Relaxed structures from a DFT study of these cases:
- B in place of one Mo atom 1.2 Å below the Si-terminated hexagonal MoSi2(10-11) surface
- B in place of one Mo atom 1.7 Å below the Si-terminated hexagonal MoSi2(10-11) surface
- B in place of one Mo atom 2.4 Å below the Si-terminated hexagonal MoSi2(10-11) surface
- B in place of one Mo atom 4.6 Å below the Si-terminated hexagonal MoSi2(10-11) surface

They can include metastable forms, forms that only their symmetry keeps from distorting, and reference structures, such as a clean host or a free molecule. Many lattices were held, and may come from another functional. Learned potentials proposed many of the starting structures, and made any amorphous part.

A slab (1 B, 17 Mo and 40 Si atoms), relaxed in rev-vdW-DF2 with the first 18 atoms held:
58
Lattice="8.0505 0 0 -2.6412 8.8361 0 0 0 23.8" pbc="T T F"
Si 4.406 2.539 5.5
Si 6.859 3.272 5.518
Si 3.085 6.957 5.5
Si 5.538 7.69 5.518
Si 1.932 0.578 6.096
Si 0.611 4.996 6.096
Mo 4.406 0.114 6.648
Si 6.879 0.835 6.639
Mo 3.085 4.532 6.648
Si 5.559 5.253 6.639
Mo 0.622 2.592 7.217
Mo -0.699 7.01 7.217
Si 3.085 2.107 7.795
Mo 5.548 2.862 7.786
Si 1.764 6.525 7.795
Mo 4.228 7.28 7.786
Si 0.632 0.189 8.338
Si -0.689 4.607 8.338
Si 5.499 0.468 8.899
Si 1.746 4.175 8.858
Si 4.185 4.896 8.887
Si 0.425 8.588 8.865
Si 7.301 2.173 9.509
Si 5.988 6.609 9.51
Si 2.892 6.863 10.036
Mo 1.721 1.712 10.09
Si 4.21 2.437 10.05
Mo 0.402 6.132 10.062
Mo 5.977 4.213 10.624
Mo 4.676 8.633 10.631
Mo 4.181 0.042 11.145
Mo 2.853 4.449 11.143
Si 0.368 3.695 11.186
Si -0.913 8.124 11.238
Si 5.992 1.783 11.765
Si 4.647 6.209 11.758
Si -0.967 5.758 12.345
Si 2.84 2.099 12.389
Si 1.476 6.545 12.352
Si 0.363 1.299 12.489
Si 4.646 3.827 12.96
Si 3.274 8.216 12.952
Si 1.51 4.052 13.36
Mo -2.291 7.75 13.421
Mo -0.965 3.315 13.485
Si 0.104 8.515 13.583
Mo 4.612 1.359 13.983
Mo 3.299 5.776 13.963
Mo 0.177 6.032 14.529
Si 7.121 0.846 14.744
Si 5.728 5.261 14.901
Si 3.161 3.286 15.052
Si 1.98 7.808 15.113
Si 5.667 2.979 15.738
Si 0.8 3.85 15.728
Si 4.414 7.335 15.695
B -0.493 2.403 15.815
Si -1.321 7.295 16.032

A slab (1 B, 17 Mo and 40 Si atoms), relaxed in rev-vdW-DF2 with the first 18 atoms held:
58
Lattice="8.0505 0 0 -2.6412 8.8361 0 0 0 23.8" pbc="T T F"
Si 4.406 2.539 5.5
Si 6.859 3.272 5.518
Si 3.085 6.957 5.5
Si 5.538 7.69 5.518
Si 1.932 0.578 6.096
Si 0.611 4.996 6.096
Mo 4.406 0.114 6.648
Si 6.879 0.835 6.639
Mo 3.085 4.532 6.648
Si 5.559 5.253 6.639
Mo 0.622 2.592 7.217
Mo -0.699 7.01 7.217
Si 3.085 2.107 7.795
Mo 5.548 2.862 7.786
Si 1.764 6.525 7.795
Mo 4.228 7.28 7.786
Si 0.632 0.189 8.338
Si -0.689 4.607 8.338
Si 5.488 0.467 8.903
Si 1.746 4.177 8.868
Si 4.191 4.907 8.893
Si 0.414 8.584 8.863
Si 7.296 2.175 9.499
Si 6.001 6.63 9.537
Si 2.88 6.857 10.044
Mo 1.717 1.726 10.065
Si 4.198 2.445 10.053
Mo 0.403 6.123 10.068
Mo 5.968 4.212 10.631
Mo 4.677 8.626 10.611
Mo 4.19 0.052 11.107
Si 0.358 3.694 11.196
Mo 2.845 4.447 11.178
Si -0.867 8.139 11.332
Si 5.975 1.775 11.725
Si 4.637 6.193 11.761
Si 0.393 1.321 12.395
Si 2.808 2.025 12.395
Si -1.013 5.78 12.376
Si 1.393 6.544 12.407
Si 3.174 8.152 12.932
Si 4.611 3.799 12.999
Si 1.475 4.113 13.38
Mo 5.691 7.816 13.392
Mo 7.044 3.258 13.468
Mo 4.532 1.307 14.02
Mo 3.342 5.78 14.021
Si -0.151 8.612 14.288
Si 6.965 0.919 14.384
Mo 0.142 5.991 14.536
Si 5.826 5.125 15
Si 3.152 3.339 15.108
Si 1.948 7.718 15.116
Si 0.797 3.765 15.718
Si 4.668 7.106 15.748
B -0.386 2.178 15.818
Si 5.733 2.802 15.78
Si 0.648 0.232 15.965

A slab (1 B, 17 Mo and 40 Si atoms), relaxed in rev-vdW-DF2 with the first 18 atoms held:
58
Lattice="8.0505 0 0 -2.6412 8.8361 0 0 0 23.8" pbc="T T F"
Si 4.406 2.539 5.5
Si 6.859 3.272 5.518
Si 3.085 6.957 5.5
Si 5.538 7.69 5.518
Si 1.932 0.578 6.096
Si 0.611 4.996 6.096
Mo 4.406 0.114 6.648
Si 6.879 0.835 6.639
Mo 3.085 4.532 6.648
Si 5.559 5.253 6.639
Mo 0.622 2.592 7.217
Mo -0.699 7.01 7.217
Si 3.085 2.107 7.795
Mo 5.548 2.862 7.786
Si 1.764 6.525 7.795
Mo 4.228 7.28 7.786
Si 0.632 0.189 8.338
Si -0.689 4.607 8.338
Si 5.502 0.48 8.89
Si 1.754 4.17 8.885
Si 4.182 4.904 8.891
Si 0.43 8.593 8.874
Si 7.319 2.181 9.49
Si 5.99 6.595 9.49
Mo 1.742 1.722 10.083
Si 4.211 2.449 10.054
Mo 0.427 6.148 10.075
Si 2.888 6.859 10.05
Mo 5.999 4.213 10.564
Mo 4.661 8.629 10.613
Mo 4.181 0.05 11.206
Si 0.405 3.716 11.212
Mo 2.873 4.49 11.237
Si -0.928 8.117 11.189
Si 5.96 1.796 11.716
Si 4.683 6.183 11.722
Si 0.348 1.368 12.305
Si -0.95 5.768 12.299
Si 2.799 2.123 12.4
Si 1.578 6.409 12.444
Si 3.252 8.175 13
Si 4.495 3.862 13.188
Mo 7.015 3.33 13.342
Mo 5.732 7.727 13.412
Si 0.175 8.472 13.437
Si 1.449 4.143 13.571
Mo 4.632 1.343 14.08
Si 7.083 0.899 14.59
Mo 1.366 1.711 14.591
Si 5.861 5.39 14.627
Mo 0.08 6.094 14.566
Si 3.806 6.808 15.051
B 4.031 4.836 15.222
Si 1.776 7.933 15.318
Si 3.234 3.07 15.43
Si 5.846 2.924 15.709
Si 0.082 3.742 15.724
Si -0.974 8.217 15.653

A slab (1 B, 17 Mo and 40 Si atoms), relaxed in rev-vdW-DF2 with the first 18 atoms held:
58
Lattice="8.0505 0 0 -2.6412 8.8361 0 0 0 23.8" pbc="T T F"
Si 4.406 2.539 5.5
Si 6.859 3.272 5.518
Si 3.085 6.957 5.5
Si 5.538 7.69 5.518
Si 1.932 0.578 6.096
Si 0.611 4.996 6.096
Mo 4.406 0.114 6.648
Si 6.879 0.835 6.639
Mo 3.085 4.532 6.648
Si 5.559 5.253 6.639
Mo 0.622 2.592 7.217
Mo -0.699 7.01 7.217
Si 3.085 2.107 7.795
Mo 5.548 2.862 7.786
Si 1.764 6.525 7.795
Mo 4.228 7.28 7.786
Si 0.632 0.189 8.338
Si -0.689 4.607 8.338
Si 5.493 0.481 8.891
Si 1.75 4.17 8.88
Si 4.178 4.909 8.895
Si 0.425 8.59 8.88
Si 7.309 2.179 9.496
Si 5.988 6.606 9.509
Mo 1.733 1.721 10.076
Si 4.205 2.44 10.057
Mo 0.42 6.142 10.062
Si 2.884 6.858 10.06
Mo 5.983 4.203 10.568
Mo 4.653 8.631 10.603
Mo 4.179 0.048 11.198
Si 0.396 3.709 11.213
Mo 2.852 4.484 11.227
Si -0.906 8.127 11.235
Si 5.945 1.768 11.736
Si 4.649 6.177 11.745
Si 0.33 1.359 12.315
Si -0.936 5.786 12.265
Si 2.773 2.081 12.403
Si 1.564 6.436 12.459
Si 3.264 8.177 13.041
Si 4.493 3.808 13.093
Mo 6.998 3.342 13.335
Mo 5.724 7.72 13.357
Si 1.436 4.14 13.574
Si 0.115 8.49 13.637
Mo 4.632 1.36 14.084
Si 5.815 5.401 14.483
Mo 0.087 6.08 14.528
Si 7.065 0.949 14.644
Mo 1.344 1.717 14.587
Si 1.955 7.713 15.196
Si 3.201 3.173 15.384
B 4.26 4.84 15.608
Si 5.75 3.108 15.703
Si 0.048 3.735 15.735
Si 4.232 6.938 15.695
Si -1.57 8.04 15.826

A slab (1 B, 17 Mo and 40 Si atoms), relaxed in rev-vdW-DF2 with the first 18 atoms held:
58
Lattice="8.0505 0 0 -2.6412 8.8361 0 0 0 23.8" pbc="T T F"
Si 4.406 2.539 5.5
Si 6.859 3.272 5.518
Si 3.085 6.957 5.5
Si 5.538 7.69 5.518
Si 1.932 0.578 6.096
Si 0.611 4.996 6.096
Mo 4.406 0.114 6.648
Si 6.879 0.835 6.639
Mo 3.085 4.532 6.648
Si 5.559 5.253 6.639
Mo 0.622 2.592 7.217
Mo -0.699 7.01 7.217
Si 3.085 2.107 7.795
Mo 5.548 2.862 7.786
Si 1.764 6.525 7.795
Mo 4.228 7.28 7.786
Si 0.632 0.189 8.338
Si -0.689 4.607 8.338
Si 5.503 0.472 8.891
Si 1.754 4.175 8.871
Si 4.185 4.911 8.892
Si 0.431 8.584 8.89
Si 7.311 2.178 9.491
Si 5.994 6.616 9.512
Si 4.213 2.431 10.041
Si 2.884 6.866 10.047
Mo 1.737 1.716 10.081
Mo 0.409 6.145 10.07
Mo 5.977 4.208 10.593
Mo 4.668 8.631 10.622
Mo 4.23 0.017 11.215
Si 0.375 3.713 11.186
Mo 2.843 4.502 11.204
Si -0.881 8.14 11.258
Si 5.949 1.791 11.731
Si 4.668 6.222 11.711
Si 0.329 1.353 12.329
Si -0.981 5.787 12.33
Si 2.774 2.085 12.36
Si 1.533 6.407 12.404
Si 4.514 3.842 13.007
Si 3.271 8.198 13.192
Mo 7.001 3.354 13.374
Mo -2.281 7.78 13.417
Si 1.47 4.052 13.488
Si 0.335 8.403 13.629
Mo 4.548 1.501 14.011
Mo 1.403 1.663 14.549
Mo 0.127 5.975 14.55
Si 6.937 1.114 14.704
B 4.135 6.721 14.688
Si 5.781 5.425 14.791
Si 3.153 3.278 15.346
Si 2.554 5.623 15.282
Si 0.07 3.592 15.739
Si -0.81 8.057 15.727
Si 5.693 3.188 15.778
Si 4.922 8.125 16.072

A slab (1 B, 17 Mo and 40 Si atoms), relaxed in rev-vdW-DF2 with the first 18 atoms held:
58
Lattice="8.0505 0 0 -2.6412 8.8361 0 0 0 23.8" pbc="T T F"
Si 4.406 2.539 5.5
Si 6.859 3.272 5.518
Si 3.085 6.957 5.5
Si 5.538 7.69 5.518
Si 1.932 0.578 6.096
Si 0.611 4.996 6.096
Mo 4.406 0.114 6.648
Si 6.879 0.835 6.639
Mo 3.085 4.532 6.648
Si 5.559 5.253 6.639
Mo 0.622 2.592 7.217
Mo -0.699 7.01 7.217
Si 3.085 2.107 7.795
Mo 5.548 2.862 7.786
Si 1.764 6.525 7.795
Mo 4.228 7.28 7.786
Si 0.632 0.189 8.338
Si -0.689 4.607 8.338
Si 5.499 0.47 8.897
Si 1.741 4.174 8.875
Si 4.185 4.89 8.888
Si 0.424 8.592 8.867
Si 7.296 2.176 9.493
Si 5.989 6.616 9.515
Si 4.219 2.426 10.042
Si 2.895 6.864 10.038
Mo 1.71 1.716 10.081
Mo 0.405 6.133 10.067
Mo 4.666 8.634 10.642
Mo 5.966 4.213 10.662
Mo 4.191 0.031 11.153
Si 0.362 3.681 11.203
Mo 2.854 4.457 11.166
Si -0.912 8.117 11.239
Si 4.669 6.185 11.746
Si 5.966 1.831 11.837
Si 0.359 1.382 12.382
Si 2.838 2.111 12.35
Si -0.951 5.728 12.383
Si 1.515 6.5 12.371
Si 4.731 3.786 12.928
Si 3.293 8.231 12.927
Si 1.467 4.075 13.445
Mo -2.292 7.749 13.41
Si 0.179 8.46 13.524
Mo 4.609 1.361 13.956
Mo 3.398 5.761 13.993
Mo 1.459 1.654 14.574
Mo 0.221 6.08 14.553
Si 7.003 0.669 14.871
Si 5.853 5.373 14.899
Si 3.271 3.366 15.099
Si 2.066 7.765 15.134
Si 5.887 2.972 15.415
B -0.338 2.238 15.8
Si 0.702 3.882 15.761
Si 4.543 7.315 15.849
Si -1.112 7.988 15.755

A slab (1 B, 17 Mo and 40 Si atoms), relaxed in rev-vdW-DF2 with the first 18 atoms held:
58
Lattice="8.0505 0 0 -2.6412 8.8361 0 0 0 23.8" pbc="T T F"
Si 4.406 2.539 5.5
Si 6.859 3.272 5.518
Si 3.085 6.957 5.5
Si 5.538 7.69 5.518
Si 1.932 0.578 6.096
Si 0.611 4.996 6.096
Mo 4.406 0.114 6.648
Si 6.879 0.835 6.639
Mo 3.085 4.532 6.648
Si 5.559 5.253 6.639
Mo 0.622 2.592 7.217
Mo -0.699 7.01 7.217
Si 3.085 2.107 7.795
Mo 5.548 2.862 7.786
Si 1.764 6.525 7.795
Mo 4.228 7.28 7.786
Si 0.632 0.189 8.338
Si -0.689 4.607 8.338
Si 5.501 0.473 8.899
Si 1.741 4.174 8.869
Si 4.185 4.888 8.89
Si 0.427 8.592 8.87
Si 7.302 2.173 9.489
Si 5.987 6.617 9.515
Si 4.223 2.424 10.046
Si 2.897 6.869 10.039
Mo 1.723 1.714 10.073
Mo 0.4 6.136 10.065
Mo 4.667 8.634 10.639
Mo 5.965 4.213 10.671
Mo 4.202 0.033 11.174
Si 0.364 3.68 11.195
Mo 2.846 4.463 11.155
Si -0.917 8.127 11.225
Si 4.657 6.185 11.75
Si 5.978 1.845 11.863
Si 2.845 2.081 12.344
Si 0.35 1.413 12.374
Si -0.952 5.741 12.36
Si 1.52 6.508 12.361
Si 4.683 3.789 12.915
Si 3.315 8.249 12.99
Si 1.521 4.053 13.42
Mo -2.285 7.746 13.405
Si 0.205 8.427 13.493
Mo 4.625 1.353 13.992
Mo 3.355 5.767 13.991
Mo 1.537 1.621 14.522
Mo 0.187 5.989 14.553
Si 7.194 0.867 14.809
Si 5.626 5.785 15
Si 3.32 3.382 15.108
Si 1.981 7.73 15.157
Si 0.511 3.597 15.53
Si 5.809 2.759 15.639
B -1.241 4.401 15.581
Si -1.081 8.057 15.744
Si 4.41 7.591 15.935

A slab (1 B, 17 Mo and 40 Si atoms), relaxed in rev-vdW-DF2 with the first 18 atoms held:
58
Lattice="8.0505 0 0 -2.6412 8.8361 0 0 0 23.8" pbc="T T F"
Si 4.406 2.539 5.5
Si 6.859 3.272 5.518
Si 3.085 6.957 5.5
Si 5.538 7.69 5.518
Si 1.932 0.578 6.096
Si 0.611 4.996 6.096
Mo 4.406 0.114 6.648
Si 6.879 0.835 6.639
Mo 3.085 4.532 6.648
Si 5.559 5.253 6.639
Mo 0.622 2.592 7.217
Mo -0.699 7.01 7.217
Si 3.085 2.107 7.795
Mo 5.548 2.862 7.786
Si 1.764 6.525 7.795
Mo 4.228 7.28 7.786
Si 0.632 0.189 8.338
Si -0.689 4.607 8.338
Si 5.507 0.473 8.891
Si 1.747 4.178 8.858
Si 4.189 4.877 8.892
Si 0.433 8.594 8.862
Si 7.296 2.179 9.511
Si 5.982 6.616 9.507
Si 4.211 2.427 10.042
Si 2.893 6.853 10.028
Mo 1.711 1.719 10.091
Mo 0.395 6.132 10.057
Mo 4.659 8.623 10.63
Mo 5.986 4.2 10.711
Mo 4.211 0.026 11.172
Si 0.404 3.689 11.23
Mo 2.853 4.447 11.158
Si -0.912 8.187 11.179
Si 4.639 6.17 11.744
Si 5.961 1.801 11.835
Si -0.941 5.915 12.245
Si 1.555 6.501 12.339
Si 0.358 1.338 12.403
Si 2.836 2.059 12.367
Si 4.658 3.776 12.899
Si 3.329 8.223 12.965
B -0.668 4.046 13.109
Mo -2.262 7.707 13.371
Si 1.553 3.995 13.501
Si 0.215 8.45 13.475
Mo 4.682 1.353 14.001
Mo 3.363 5.749 14.012
Mo 0.179 6.022 14.457
Mo 1.545 1.555 14.562
Si 7.193 0.76 14.774
Si 6.326 3.197 14.753
Si 5.769 5.585 14.907
Si 3.354 3.309 15.135
Si 1.976 7.725 15.116
Si 0.425 3.591 15.621
Si -1.075 7.95 15.729
Si 4.523 7.435 15.836

A slab (1 B, 17 Mo and 40 Si atoms), relaxed in rev-vdW-DF2 with the first 18 atoms held:
58
Lattice="8.0505 0 0 -2.6412 8.8361 0 0 0 23.8" pbc="T T F"
Si 4.406 2.539 5.5
Si 6.859 3.272 5.518
Si 3.085 6.957 5.5
Si 5.538 7.69 5.518
Si 1.932 0.578 6.096
Si 0.611 4.996 6.096
Mo 4.406 0.114 6.648
Si 6.879 0.835 6.639
Mo 3.085 4.532 6.648
Si 5.559 5.253 6.639
Mo 0.622 2.592 7.217
Mo -0.699 7.01 7.217
Si 3.085 2.107 7.795
Mo 5.548 2.862 7.786
Si 1.764 6.525 7.795
Mo 4.228 7.28 7.786
Si 0.632 0.189 8.338
Si -0.689 4.607 8.338
Si 5.488 0.489 8.905
Si 4.172 4.92 8.927
Si 0.434 8.605 8.853
Si 1.739 4.131 8.978
Si 7.307 2.203 9.53
Si 6.002 6.602 9.482
Mo 1.717 1.725 10.041
Si 4.176 2.471 10.032
Si 2.857 6.818 10.025
Mo 0.386 6.131 10.086
Mo 5.964 4.192 10.61
Mo 4.64 8.623 10.606
Mo 4.141 0.053 11.171
Si -0.955 8.111 11.223
Si 0.617 3.824 11.307
Si 5.95 1.784 11.709
Si 4.573 6.131 11.684
Si 0.314 1.371 12.318
Si -1.017 5.749 12.328
Si 2.746 2.131 12.38
B 2.545 4.227 12.443
Si 1.405 6.513 12.378
Si 4.583 3.827 12.845
Si 3.233 8.211 12.969
Mo 7.012 3.306 13.392
Mo 5.66 7.724 13.357
Si 0.099 8.463 13.534
Mo 3.236 5.746 13.919
Mo 4.578 1.339 14.011
Si 1.276 4.052 14.01
Mo 1.377 1.605 14.573
Mo 0.035 6.1 14.578
Si 7.026 0.899 14.735
Si 5.69 5.321 14.746
Si 3.307 3.238 15.161
Si 1.903 7.766 15.152
Si 5.708 3.012 15.691
Si 4.424 7.401 15.728
Si -1.296 8.037 15.753
Si -0.049 3.472 15.957

A slab (1 B, 17 Mo and 40 Si atoms), relaxed in rev-vdW-DF2 with the first 18 atoms held:
58
Lattice="8.0505 0 0 -2.6412 8.8361 0 0 0 23.8" pbc="T T F"
Si 4.406 2.539 5.5
Si 6.859 3.272 5.518
Si 3.085 6.957 5.5
Si 5.538 7.69 5.518
Si 1.932 0.578 6.096
Si 0.611 4.996 6.096
Mo 4.406 0.114 6.648
Si 6.879 0.835 6.639
Mo 3.085 4.532 6.648
Si 5.559 5.253 6.639
Mo 0.622 2.592 7.217
Mo -0.699 7.01 7.217
Si 3.085 2.107 7.795
Mo 5.548 2.862 7.786
Si 1.764 6.525 7.795
Mo 4.228 7.28 7.786
Si 0.632 0.189 8.338
Si -0.689 4.607 8.338
Si 0.428 8.617 8.848
Si 5.48 0.506 8.902
Si 1.751 4.13 8.917
Si 4.214 4.904 8.889
Si 7.299 2.193 9.504
Si 6.017 6.614 9.492
Mo 1.72 1.76 10.039
Si 4.172 2.516 10.044
Si 2.86 6.852 10.046
Mo 0.442 6.141 10.137
Mo 5.977 4.229 10.606
Mo 4.629 8.63 10.602
Mo 4.124 0.096 11.175
Si 0.582 3.809 11.198
Si -0.963 8.142 11.238
Si 5.947 1.828 11.703
B 2.237 5.277 11.675
Si 4.508 6.103 11.693
Si 0.308 1.398 12.284
Si 2.771 2.119 12.317
Si -1.056 5.812 12.352
Si 1.277 6.812 12.518
Si 4.616 3.893 12.883
Si 3.246 8.33 12.99
Mo -0.993 3.383 13.329
Mo 5.652 7.781 13.35
Si 1.401 4.173 13.55
Si 0.059 8.621 13.622
Mo 3.235 5.839 13.903
Mo 4.595 1.475 14.003
Mo 1.384 1.748 14.494
Mo 0.04 6.18 14.584
Si 7.047 0.993 14.736
Si 5.682 5.432 14.806
Si 3.226 3.452 15.047
Si 1.908 7.863 15.195
Si 5.807 3.146 15.675
Si 0.081 3.708 15.737
Si 4.382 7.479 15.716
Si -1.324 8.134 15.755

A slab (1 B, 17 Mo and 40 Si atoms), relaxed in rev-vdW-DF2 with the first 18 atoms held:
58
Lattice="8.0505 0 0 -2.6412 8.8361 0 0 0 23.8" pbc="T T F"
Si 4.406 2.539 5.5
Si 6.859 3.272 5.518
Si 3.085 6.957 5.5
Si 5.538 7.69 5.518
Si 1.932 0.578 6.096
Si 0.611 4.996 6.096
Mo 4.406 0.114 6.648
Si 6.879 0.835 6.639
Mo 3.085 4.532 6.648
Si 5.559 5.253 6.639
Mo 0.622 2.592 7.217
Mo -0.699 7.01 7.217
Si 3.085 2.107 7.795
Mo 5.548 2.862 7.786
Si 1.764 6.525 7.795
Mo 4.228 7.28 7.786
Si 0.632 0.189 8.338
Si -0.689 4.607 8.338
Si 5.482 0.477 8.904
Si 4.174 4.923 8.924
Si 0.429 8.605 8.859
Si 1.761 4.146 8.971
Si 7.299 2.177 9.511
Si 6 6.602 9.488
Si 2.864 6.79 10.021
Mo 1.734 1.766 10.062
Si 4.179 2.481 10.054
Mo 0.383 6.12 10.094
Mo 5.97 4.183 10.626
Mo 4.646 8.611 10.608
Mo 4.153 0.035 11.181
Si 0.44 3.784 11.168
Si -0.944 8.091 11.222
Si 5.953 1.779 11.713
Si 4.537 6.132 11.727
Si 0.321 1.315 12.329
Si 2.741 1.921 12.323
Si -0.991 5.778 12.347
Si 1.482 6.468 12.364
Si 4.772 3.962 12.867
Si 3.264 8.202 12.988
Mo -0.931 3.307 13.357
Mo 5.708 7.723 13.373
Si 0.163 8.436 13.531
B 3.137 3.27 13.849
Si 1.348 4.133 13.794
Mo 4.638 1.358 14.023
Mo 3.322 5.757 13.956
Mo 1.456 1.613 14.563
Mo 0.112 6.106 14.595
Si 7.084 0.877 14.748
Si 5.764 5.376 14.867
Si 1.979 7.795 15.179
Si 5.798 3.028 15.679
Si 4.441 7.397 15.734
Si -1.251 8.024 15.749
Si 3.358 2.764 15.877
Si 0.067 3.593 15.857
